Relaxed surfaces of AlPd2GeCs (I4/mmm)

Miller indices refer to the conventional cell with roughly a = 4.3 Å, c = 24.7 Å. A slab's termination, or an adsorbate's site, needn't be the most stable one. Unless it was free, the lattice is the bulk crystal's, which may come from another functional.

A (001) slab (2 Al, 2 Cs, 2 Ge and 4 Pd atoms), relaxed in r2SCAN+rVV10:
10
Lattice="4.2344 0 0 0 4.2344 0 0 0 25.9436" pbc="T T F"
Cs 0 0 8.104
Ge 2.117 2.117 10.016
Pd 2.117 0 11.459
Pd 0 2.117 11.459
Al 0 0 12.972
Al 2.117 2.117 12.972
Pd 2.117 0 14.484
Pd 0 2.117 14.484
Ge 2.117 2.117 15.928
Cs 0 0 17.84

A (101) slab (6 Al, 6 Cs, 6 Ge and 12 Pd atoms), relaxed in r2SCAN+rVV10 with the first 10 atoms held:
30
Lattice="4.2344 0 0 -2.1172 12.6405 0 0 0 28.1146" pbc="T T F"
Ge 2.117 8.295 12.365
Pd 0 9.738 12.61
Al 2.117 11.222 12.862
Pd 2.117 0.065 13.114
Ge 0 1.508 13.359
Cs 0 6.153 14.148
Pd 2.117 9.384 14.697
Al 0 10.867 14.949
Pd 2.117 12.351 15.201
Cs 2.117 2.941 15.75
Ge 2.117 9.501 7.944
Pd 0 10.528 8.612
Al 2.117 12.051 8.637
Ge 0 2.07 8.961
Pd 2.117 0.805 9.175
Cs 0 6.984 9.355
Pd 2.117 10.063 10.538
Al 0 11.579 10.846
Pd 0 0.47 11.079
Cs 2.117 3.663 11.334
Ge 2.117 7.533 16.582
Pd 0 8.973 16.724
Al 2.117 10.512 16.945
Pd 0 12.028 17.263
Ge 0 0.786 17.619
Pd 2.117 8.789 18.728
Al 0 10.116 19.105
Pd 2.117 11.502 19.209
Cs 0 6.093 19.287
Cs 2.117 1.092 20.68

A (100) slab (12 Al, 12 Cs, 12 Ge and 24 Pd atoms), relaxed in r2SCAN+rVV10:
60
Lattice="4.2344 0 0 0 24.9238 0 0 0 26.966" pbc="T T F"
Cs 0 8.66 7.183
Cs 0 16.264 7.183
Ge 0 2.665 8.031
Ge 0 22.259 8.031
Al 0 0 8.24
Al 0 12.462 8.23
Pd 2.117 11.092 8.363
Pd 2.117 13.832 8.363
Pd 2.117 1.483 8.491
Pd 2.117 23.441 8.491
Cs 2.117 4.791 9.949
Cs 2.117 20.133 9.949
Ge 2.117 9.436 10.196
Ge 2.117 15.487 10.196
Pd 0 1.536 10.447
Pd 0 10.909 10.373
Al 2.117 12.462 10.443
Pd 0 14.014 10.373
Pd 0 23.388 10.447
Al 2.117 0 10.492
Cs 0 7.598 12.322
Cs 0 17.326 12.322
Ge 0 3.083 12.438
Pd 2.117 10.846 12.423
Al 0 12.462 12.43
Pd 2.117 14.078 12.423
Ge 0 21.841 12.438
Al 0 0 12.535
Pd 2.117 1.581 12.491
Pd 2.117 23.343 12.491
Al 2.117 12.462 14.431
Al 2.117 0 14.536
Pd 0 1.616 14.543
Ge 2.117 9.379 14.528
Pd 0 10.881 14.475
Pd 0 14.043 14.475
Ge 2.117 15.545 14.528
Pd 0 23.308 14.543
Cs 2.117 4.864 14.644
Cs 2.117 20.06 14.644
Al 0 0 16.523
Pd 2.117 10.926 16.519
Al 0 12.462 16.474
Pd 2.117 13.998 16.519
Pd 2.117 1.552 16.593
Pd 2.117 23.371 16.593
Ge 0 3.025 16.77
Ge 0 21.898 16.77
Cs 0 7.671 17.017
Cs 0 17.252 17.017
Pd 0 10.979 18.475
Pd 0 13.945 18.475
Pd 0 1.37 18.603
Pd 0 23.553 18.603
Al 2.117 0 18.736
Al 2.117 12.462 18.727
Ge 2.117 9.797 18.935
Ge 2.117 15.127 18.935
Cs 2.117 3.802 19.783
Cs 2.117 21.122 19.783

A (118) slab (10 Al, 10 Cs, 10 Ge and 20 Pd atoms), relaxed in r2SCAN+rVV10 with the first 14 atoms held:
50
Lattice="5.9884 0 0 2.9942 17.2841 0 0 0 27.3245" pbc="T T F"
Ge 5.988 4.77 11.605
Cs 5.988 1.388 12.508
Cs 2.994 14.508 12.658
Pd 4.491 9.033 13.626
Pd 7.485 9.033 13.626
Ge 2.994 11.125 13.56
Pd 1.497 4.788 13.699
Pd 4.491 4.788 13.699
Al 2.994 6.91 13.662
Al 5.988 6.91 13.662
Ge 2.994 2.695 13.764
Cs 5.988 16.597 14.666
Cs 5.988 12.433 14.817
Ge 5.988 9.051 15.719
Cs 5.988 14.09 6.546
Cs 5.988 6.266 7.745
Ge 2.994 14.764 8.56
Al 5.988 11.024 9.346
Ge 2.994 6.934 9.452
Pd 4.49 8.97 9.481
Pd 7.486 8.97 9.481
Al 2.994 11 9.516
Pd 4.395 13.035 9.468
Pd 7.582 13.035 9.468
Cs 2.994 3.42 10.194
Ge 5.988 13.24 11.324
Pd 1.506 6.797 11.546
Pd 4.483 6.797 11.546
Al 5.988 8.916 11.533
Al 2.994 8.961 11.528
Pd 4.546 11.079 11.62
Pd 7.431 11.079 11.62
Pd 1.443 2.741 15.705
Pd 4.546 2.741 15.705
Al 2.994 4.86 15.796
Al 5.988 4.905 15.792
Pd 1.506 7.024 15.779
Pd 4.483 7.024 15.779
Ge 5.988 0.581 16.001
Cs 2.994 10.4 17.131
Al 2.994 2.82 17.808
Pd 1.498 4.851 17.843
Pd 4.49 4.851 17.843
Pd 1.593 0.785 17.857
Pd 4.395 0.785 17.857
Ge 2.994 6.887 17.873
Al 5.988 2.797 17.978
Ge 5.988 16.341 18.764
Cs 5.988 7.555 19.58
Cs 2.994 17.015 20.778

A (101) slab (12 Al, 12 Cs, 12 Ge and 24 Pd atoms), relaxed in r2SCAN+rVV10:
60
Lattice="8.4688 0 0 -2.1172 12.6405 0 0 0 28.9038" pbc="T T F"
Cs 4.152 9.58 7.884
Ge 4.172 0.045 8.268
Ge -0.029 2.545 8.316
Al 0.048 0.023 8.438
Cs 0.022 8.977 8.465
Pd 6.31 1.257 8.596
Pd 2.158 1.387 8.694
Pd 2.151 11.036 10.229
Pd 6.354 10.993 10.241
Cs 6.247 4.225 10.513
Al -0.013 12.41 10.497
Al 4.283 12.445 10.516
Cs 2.175 4.273 10.571
Pd 4.25 1.219 10.719
Pd 0.014 1.326 10.773
Ge 2.133 9.017 11.684
Ge 6.347 8.996 11.714
Pd 4.235 10.456 12.148
Pd 0.011 10.457 12.16
Al 2.12 12.042 12.505
Al 6.359 12.048 12.513
Pd 2.12 0.907 12.818
Pd 6.36 0.927 12.815
Ge 0.006 2.395 13.039
Ge 4.233 2.355 12.994
Cs -0.012 6.743 13.375
Cs 4.247 6.743 13.38
Pd 2.128 9.977 14.082
Pd 6.339 9.999 14.089
Al 0 11.577 14.452
Al 4.234 11.577 14.452
Pd -0.011 0.535 14.822
Pd 4.247 0.513 14.815
Cs 2.13 3.77 15.529
Cs 6.34 3.77 15.524
Ge 2.111 8.118 15.865
Ge 6.353 8.158 15.91
Pd -0.002 9.606 16.086
Pd 4.226 9.586 16.088
Al 2.109 11.105 16.391
Al 6.348 11.111 16.399
Pd 2.106 0.056 16.744
Pd 6.351 0.056 16.756
Ge -0.015 1.496 17.22
Ge 4.239 1.517 17.19
Pd 2.103 9.186 18.131
Pd 6.336 9.294 18.185
Cs -0.058 6.239 18.333
Cs 4.339 6.288 18.391
Al 0.013 10.743 18.407
Al 4.186 10.708 18.388
Pd 6.318 12.117 18.675
Pd 2.115 12.16 18.662
Pd -0.041 9.126 20.21
Pd 4.276 9.256 20.307
Cs 2.095 1.536 20.439
Al 2.069 10.49 20.466
Ge 2.147 7.967 20.588
Ge 6.414 10.468 20.636
Cs 6.434 0.933 21.02

A (102) slab (12 Al, 12 Cs, 12 Ge and 24 Pd atoms), relaxed in r2SCAN+rVV10 with the first 26 atoms held:
60
Lattice="4.2344 0 0 0 26.3234 0 0 0 30.9013" pbc="T T F"
Al 0 9.075 13.154
Al 0 22.236 13.154
Pd 2.117 10.5 13.638
Cs 2.117 17.028 13.621
Pd 2.117 23.661 13.638
Ge 0 25.047 14.109
Ge 2.117 5.583 14.204
Pd 0 6.969 14.675
Cs 0 13.602 14.693
Pd 0 20.13 14.675
Al 2.117 8.394 15.159
Al 2.117 21.555 15.159
Cs 0 3.185 15.625
Pd 0 9.819 15.643
Pd 0 22.98 15.643
Ge 2.117 11.204 16.114
Ge 0 18.063 16.209
Pd 2.117 6.287 16.679
Pd 2.117 19.449 16.679
Cs 2.117 26.083 16.697
Al 0 7.712 17.164
Al 0 20.874 17.164
Pd 2.117 9.137 17.648
Cs 2.117 15.665 17.63
Pd 2.117 22.299 17.648
Ge 0 23.685 18.119
Ge 0 21.237 8.048
Pd 2.117 22.176 8.844
Al 0 23.683 9.102
Cs 2.117 18.516 9.228
Pd 2.117 24.982 9.846
Ge 0 26.264 9.818
Ge 2.117 7.522 10.009
Pd 0 21.459 10.675
Pd 0 8.443 10.791
Cs 0 4.815 11.044
Al 2.117 9.942 11.088
Al 2.117 22.892 11.22
Pd 0 24.371 11.687
Pd 0 11.233 11.863
Ge 2.117 12.522 11.964
Ge 0 19.437 12.18
Cs 2.117 1.161 12.41
Pd 2.117 7.638 12.665
Pd 2.117 20.776 12.657
Ge 2.117 4.149 18.226
Pd 0 5.543 18.606
Pd 0 18.858 18.584
Cs 0 12.131 18.881
Al 2.117 7.023 19.079
Al 2.117 20.123 19.199
Pd 0 21.516 19.498
Pd 0 8.432 19.649
Ge 2.117 9.735 20.24
Cs 0 2.26 20.64
Pd 2.117 5.008 20.551
Al 0 6.245 21.155
Cs 2.117 23.528 21.209
Pd 2.117 7.585 21.493
Cs 0 9.598 23.256

A (103) slab (6 Al, 6 Cs, 6 Ge and 12 Pd atoms), relaxed in r2SCAN+rVV10 with the first 12 atoms held:
30
Lattice="4.2344 0 0 -2.1172 13.9872 0 0 0 29.331" pbc="T T F"
Pd 0 4.955 12.627
Cs 0 1.074 13.026
Al 2.117 6.296 13.311
Cs 0 11.518 13.596
Pd 0 7.637 13.994
Pd 2.117 3.994 14.514
Ge 2.117 8.941 14.659
Al 0 5.334 15.197
Ge 2.117 1.728 15.735
Pd 2.117 6.675 15.88
Pd 0 3.032 16.4
Cs 2.117 13.138 16.798
Ge 2.117 6.17 8.117
Cs 0 3.289 8.88
Pd 0 6.979 9.039
Al 2.117 8.42 9.55
Pd 0 9.572 10.504
Pd 2.117 5.942 10.743
Ge 2.117 10.848 10.758
Al 0 7.26 11.493
Ge 2.117 3.697 11.924
Pd 2.117 8.64 12.19
Al 2.117 4.377 17.021
Cs 0 9.45 17.557
Pd 0 5.686 17.772
Pd 2.117 2.133 18.171
Ge 2.117 6.88 18.545
Al 0 3.265 18.979
Pd 2.117 4.56 19.482
Cs 0 6.294 21.507

A (102) slab (12 Al, 12 Cs, 12 Ge and 24 Pd atoms), relaxed in r2SCAN+rVV10 with the first 22 atoms held:
60
Lattice="4.2344 0 0 0 26.3234 0 0 0 28.3133" pbc="T T F"
Ge 2.117 12.567 12.105
Ge 0 19.426 12.199
Cs 2.117 1.122 12.688
Pd 2.117 7.65 12.67
Pd 2.117 20.811 12.67
Al 0 9.075 13.154
Al 0 22.236 13.154
Pd 2.117 10.5 13.638
Cs 2.117 17.028 13.621
Pd 2.117 23.661 13.638
Ge 0 25.047 14.109
Ge 2.117 5.583 14.204
Pd 0 6.969 14.675
Cs 0 13.602 14.693
Pd 0 20.13 14.675
Al 2.117 8.394 15.159
Al 2.117 21.555 15.159
Cs 0 3.185 15.625
Pd 0 9.819 15.643
Pd 0 22.98 15.643
Ge 2.117 11.204 16.114
Ge 0 18.063 16.209
Cs 2.117 24.934 6.449
Ge 0 21.47 7.888
Pd 2.117 9.069 8.845
Pd 2.117 22.29 8.785
Al 0 10.407 9.195
Cs 2.117 18.796 9.196
Al 0 23.729 9.272
Cs 0 14.348 9.608
Pd 2.117 11.69 9.758
Ge 0 0.067 9.899
Pd 2.117 25.12 9.899
Ge 2.117 6.991 10.134
Pd 0 8.238 10.697
Pd 0 21.502 10.676
Cs 0 4.464 11.247
Al 2.117 9.722 11.222
Al 2.117 22.93 11.211
Pd 0 11.213 11.72
Pd 0 24.414 11.722
Pd 2.117 6.216 16.591
Pd 2.117 19.417 16.594
Al 0 7.7 17.102
Al 0 20.908 17.091
Cs 2.117 26.166 17.066
Pd 2.117 9.128 17.637
Pd 2.117 22.392 17.616
Ge 0 23.639 18.179
Ge 2.117 4.24 18.415
Pd 0 5.51 18.414
Pd 0 18.941 18.555
Cs 2.117 16.282 18.705
Al 2.117 6.901 19.041
Cs 0 11.834 19.117
Al 2.117 20.223 19.118
Pd 0 8.34 19.528
Pd 0 21.561 19.468
Ge 2.117 9.16 20.425
Cs 0 5.696 21.864

A (105) slab (8 Al, 8 Cs, 8 Ge and 16 Pd atoms), relaxed in r2SCAN+rVV10 with the first 21 atoms held:
40
Lattice="4.2344 0 0 -2.1172 16.3513 0 0 0 32.6929" pbc="T T F"
Al 2.117 8.127 12.899
Pd 2.117 5.609 13.539
Pd 0 9.274 13.874
Ge 2.117 3.123 14.205
Cs 0 13.142 14.382
Al 0 6.756 14.513
Cs 0 0.37 14.644
Ge 2.117 10.389 14.821
Pd 0 4.239 15.152
Pd 2.117 7.903 15.487
Al 2.117 5.386 16.127
Pd 2.117 2.868 16.766
Pd 0 6.533 17.101
Ge 2.117 0.382 17.432
Cs 0 10.401 17.609
Al 0 4.015 17.74
Cs 2.117 13.98 17.872
Ge 2.117 7.648 18.048
Pd 0 1.497 18.379
Pd 2.117 5.162 18.715
Al 2.117 2.644 19.354
Cs 0 7.21 8.135
Pd 2.117 8.471 10.485
Ge 2.117 5.994 10.898
Cs 0 3.168 11.279
Al 0 9.605 11.306
Pd 0 6.974 11.947
Pd 2.117 10.552 12.339
Pd 2.117 0.097 19.899
Pd 0 3.776 20.367
Ge 0 13.972 20.782
Al 0 1.284 20.889
Cs 0 7.754 20.942
Ge 2.117 4.883 21.307
Pd 2.117 15.158 21.319
Pd 2.117 2.406 21.932
Al 0 16.064 22.514
Pd 0 0.995 23.339
Cs 0 4.481 24.327
Ge 2.117 1.548 24.438

A (107) slab (8 Al, 8 Cs, 8 Ge and 16 Pd atoms), relaxed in r2SCAN+rVV10 with the first 23 atoms held:
40
Lattice="4.2344 0 0 -2.1172 19.3635 0 0 0 31.8753" pbc="T T F"
Pd 0 15.389 13.002
Al 0 12.799 13.212
Pd 0 10.21 13.423
Cs 2.117 4.861 13.64
Ge 0 7.648 13.666
Pd 2.117 13.768 14.364
Al 2.117 11.179 14.575
Pd 2.117 8.59 14.786
Ge 0 14.71 15.484
Cs 2.117 17.497 15.51
Pd 0 12.148 15.727
Al 0 9.559 15.938
Pd 0 6.969 16.148
Cs 2.117 1.62 16.366
Ge 0 4.407 16.391
Pd 2.117 10.527 17.09
Al 2.117 7.938 17.3
Pd 2.117 5.349 17.511
Ge 0 11.469 18.21
Cs 2.117 14.256 18.235
Pd 0 8.907 18.452
Al 0 6.318 18.663
Pd 0 3.729 18.874
Cs 2.117 11.824 8
Ge 0 14.723 8.362
Pd 2.117 15.103 9.534
Al 0 16.241 10.54
Pd 0 13.469 10.691
Cs 2.117 8.099 10.826
Ge 0 10.936 10.91
Al 2.117 14.393 11.902
Pd 2.117 16.925 11.876
Pd 2.117 11.852 12.024
Ge 0 17.995 12.624
Pd 2.117 7.281 19.795
Al 2.117 4.567 19.98
Pd 0 5.554 20.979
Ge 0 8.066 20.99
Cs 2.117 10.909 21.074
Cs 2.117 6.394 23.507

A (104) slab (14 Al, 14 Cs, 14 Ge and 28 Pd atoms), relaxed in r2SCAN+rVV10 with the first 41 atoms held:
70
Lattice="4.2344 0 0 0 30.1344 0 0 0 32.994" pbc="T T F"
Ge 2.117 6.812 13.278
Al 0 3.167 13.361
Al 0 18.234 13.361
Ge 2.117 29.656 13.443
Pd 2.117 4.412 14.207
Pd 2.117 19.479 14.207
Cs 0 26.966 14.175
Pd 0 0.732 14.266
Pd 0 15.799 14.266
Cs 2.117 23.379 14.297
Ge 0 20.689 15.029
Al 2.117 1.977 15.112
Al 2.117 17.044 15.112
Ge 0 13.399 15.194
Cs 2.117 10.709 15.926
Pd 0 3.222 15.958
Cs 0 7.122 16.048
Pd 2.117 14.609 16.017
Pd 0 18.289 15.958
Pd 2.117 29.677 16.017
Ge 2.117 4.432 16.78
Al 0 0.787 16.863
Al 0 15.854 16.863
Ge 2.117 27.276 16.946
Pd 2.117 2.032 17.709
Pd 2.117 17.099 17.709
Cs 0 24.586 17.677
Pd 0 13.419 17.768
Cs 2.117 20.999 17.8
Pd 0 28.487 17.768
Ge 0 18.309 18.531
Al 2.117 14.664 18.614
Al 2.117 29.731 18.614
Ge 0 11.019 18.697
Cs 2.117 8.329 19.429
Pd 0 0.842 19.46
Pd 2.117 12.229 19.519
Pd 0 15.909 19.46
Pd 2.117 27.297 19.519
Cs 0 4.742 19.551
Ge 2.117 2.052 20.283
Ge 0 18.775 8.189
Cs 2.117 15.871 8.604
Pd 2.117 19.439 9.225
Ge 2.117 2.512 9.939
Al 0 20.805 9.904
Cs 0 29.676 10.375
Pd 0 18.189 10.773
Pd 0 3.214 10.915
Pd 2.117 21.834 11
Ge 0 23.068 11.405
Al 2.117 4.587 11.613
Ge 0 15.796 11.659
Al 2.117 19.418 11.689
Cs 2.117 12.981 12.329
Pd 2.117 1.924 12.516
Pd 2.117 16.997 12.476
Pd 0 20.705 12.548
Pd 0 5.604 12.712
Al 0 13.492 20.308
Al 0 28.431 20.367
Pd 2.117 29.697 21.021
Pd 0 11.142 21.176
Pd 2.117 14.734 21.185
Cs 2.117 18.596 21.44
Al 2.117 12.191 22.1
Ge 0 15.831 22.113
Pd 0 13.415 22.766
Cs 0 1.172 23.158
Cs 2.117 14.894 24.986

A (312) slab (18 Al, 18 Cs, 18 Ge and 36 Pd atoms), relaxed in r2SCAN+rVV10 with the first 36 atoms held:
90
Lattice="13.3904 0 0 2.6781 12.5337 0 0 0 29.506" pbc="T T F"
Cs 4.017 5.327 12.5
Pd 8.704 11.538 12.506
Pd 15.399 11.538 12.506
Ge 10.712 3.524 12.693
Al 4.017 0.572 13.011
Al 10.712 0.572 13.011
Ge 13.39 10.154 13.328
Pd 2.009 2.14 13.516
Pd 8.704 2.14 13.516
Cs 6.695 8.351 13.521
Cs 13.39 5.47 13.831
Pd 4.687 11.681 13.837
Pd 11.382 11.681 13.837
Ge 6.695 3.667 14.025
Al 6.695 0.715 14.342
Al 13.39 0.715 14.342
Ge 9.373 10.297 14.659
Pd 4.687 2.283 14.847
Pd 11.382 2.283 14.847
Cs 2.678 8.495 14.853
Cs 9.373 5.613 15.162
Pd 7.365 11.824 15.168
Pd 14.06 11.824 15.168
Ge 2.678 3.81 15.356
Al 2.678 0.858 15.673
Al 9.373 0.858 15.673
Ge 5.356 10.441 15.99
Pd 0.67 2.426 16.178
Pd 7.365 2.426 16.178
Cs 12.051 8.638 16.184
Cs 5.356 5.756 16.494
Pd 3.348 11.967 16.5
Pd 10.043 11.967 16.5
Ge 12.051 3.953 16.688
Al 5.356 1.001 17.005
Al 12.051 1.001 17.005
Cs 8.07 0.017 7.041
Cs 2.42 3.775 7.712
Pd 4.814 1.483 8.355
Cs 5.41 8.701 8.525
Pd 7.529 11.272 8.639
Al 2.785 0.145 9.079
Pd 0.748 1.599 9.695
Pd 7.422 1.791 9.764
Ge 5.401 3.239 9.943
Cs 14.408 8.922 9.854
Pd 3.447 11.395 9.947
Pd 10.152 11.256 10.058
Al 5.473 0.311 10.384
Al 12.069 0.302 10.359
Cs 8.383 5.003 10.446
Ge 8.143 9.877 10.544
Pd 10.083 1.801 10.939
Pd 3.39 1.943 10.926
Pd 12.735 11.486 11.236
Ge 1.307 3.38 11.306
Pd 6.1 11.324 11.263
Al 1.411 0.423 11.746
Al 8.048 0.458 11.734
Cs 10.789 8.223 11.938
Ge 4.007 9.999 11.91
Pd 5.958 2.064 12.249
Pd 12.724 2.056 12.214
Pd 3.359 2.604 17.445
Ge 14.741 10.564 17.364
Pd 10.039 2.634 17.465
Pd 12.741 12.047 17.792
Pd 6.027 12.094 17.808
Cs 8.066 8.822 17.933
Ge 8.025 3.991 18.076
Al 1.285 1.148 18.262
Cs 14.58 5.992 18.318
Al 8.086 1.21 18.524
Pd 5.981 2.75 18.67
Ge 10.723 10.962 18.724
Pd 12.69 2.813 18.799
Pd 15.389 12.17 19.147
Pd 8.687 12.307 19.052
Al 10.788 1.266 19.461
Ge 4.049 4.087 19.478
Cs 4.016 8.991 19.568
Al 4.028 1.377 19.701
Pd 1.931 2.905 19.902
Ge 6.75 11.312 20.217
Pd 4.588 12.443 20.307
Al 13.26 1.509 21.019
Ge 13.406 3.982 21.032
Cs 9.768 4.341 21.179
Ge 2.63 11.635 21.593
Cs 12.433 11.139 21.824
